Trigonal CaSiTeO6 from first principles

This crystal was derived from CaSnTeO6 (P312; itself a constructed crystal) by replacing Sn by Si.

Method
Our DFT code relaxed the cell in r2SCAN, with our DFT code's soft PAW datasets, plane waves to 500 eV, Gaussian smearing of 0.02 eV. That geometry also served for the hybrid HSE06 (VASP).

Computing times, on virtual CPUs of a shared AMD EPYC server
Method | k-points | One run
r2SCAN (our DFT code) | 5×5×5 | 30 s on 1 CPU
TPSS (VASP) | 5×5×5 | not given
HISS+SOC (our DFT code) | 3×3×3 | 3.5 min on 1 CPU
HSE06 (VASP) | 3×3×3 | not given
HSE06+BSE (VASP) | 6×6×5 | not given
One run is the wall time to compute the 9-atom cell from scratch, at fixed geometry with those k-points, plus any analysis of its bands, orbitals and charges, which differs between methods. The time of a method with +BSE in its name includes its semilocal bands and screening, but not the run whose gap it borrows.

Spin-orbit coupling is left out of the properties listed below, though the crystal holds Te. For the thermal conductivity, force constants were fitted to randomly displaced supercells, with k-meshes of their own, for the phonons' Boltzmann equation with three-phonon, four-phonon and isotope scattering. The crystal is perfect, ordered and at its 0 K volume, and conduction and scattering by electrons are left out. With r2SCAN or PBEsol, half of about 90 measured crystals came within a fifth and nine in ten within a factor of 2, not counting the softest and most anharmonic, for which no value is given. A learned potential lacks long-range dipole forces, and is typically 10 to 25% from DFT.

Structure
data_CaSiTeO6
_symmetry_space_group_name_H-M 'P312'
_symmetry_Int_Tables_number 149
_cell_length_a 4.921
_cell_length_b 4.921
_cell_length_c 5.075
_cell_angle_alpha 90
_cell_angle_beta 90
_cell_angle_gamma 120
loop_
_atom_site_label
_atom_site_fract_x
_atom_site_fract_y
_atom_site_fract_z
O1 0.019 0.6342 0.2965
Ca1 0 0 0
Si1 0.3333 0.6667 0.5
Te1 0.6667 0.3333 0.5

Properties
Property | Method and value
Band gap (eV) | r2SCAN gives 4.29, HSE06 gives 5.42
Formation energy (eV/atom) | r2SCAN gives −2.307
Volume per atom (Å³) | r2SCAN gives 11.83
Mean lattice thermal conductivity at 300 K (W/(m K)) | r2SCAN gives 13.3

In r2SCAN the gap is indirect; the valence edge is mainly O p; the conduction edge is mainly O p and Te s. Excitons were added by the Bethe-Salpeter equation (HSE06+BSE, in VASP), on r2SCAN bands moved rigidly to the gap of HSE06. In tests, such excitons' binding energies lay 10 to 90% above those of published calculations. The ions are held still. In a polar crystal their screening weakens the real binding, at times severalfold if it is well under 1 eV. The equation's k-mesh and limited bands can put its refractive index 5% off, or 10% near the absorption edge. HSE06's gap is often 1 to 3 eV too narrow in a wide-gap crystal, and about 1 eV in a thin film, which puts the excitons too low by as much, and an index up to 15% too high. In HSE06+BSE, the lowest direct exciton's binding energy is 1.56 eV, the lowest bright exciton's energy is 4.45 eV and the mean refractive index at 589 nm is 1.86. The binding energy counts from the smallest direct gap, and that exciton is dark or weak.

Stability
At 0 K, r2SCAN finds no imaginary vibration at the zone centre.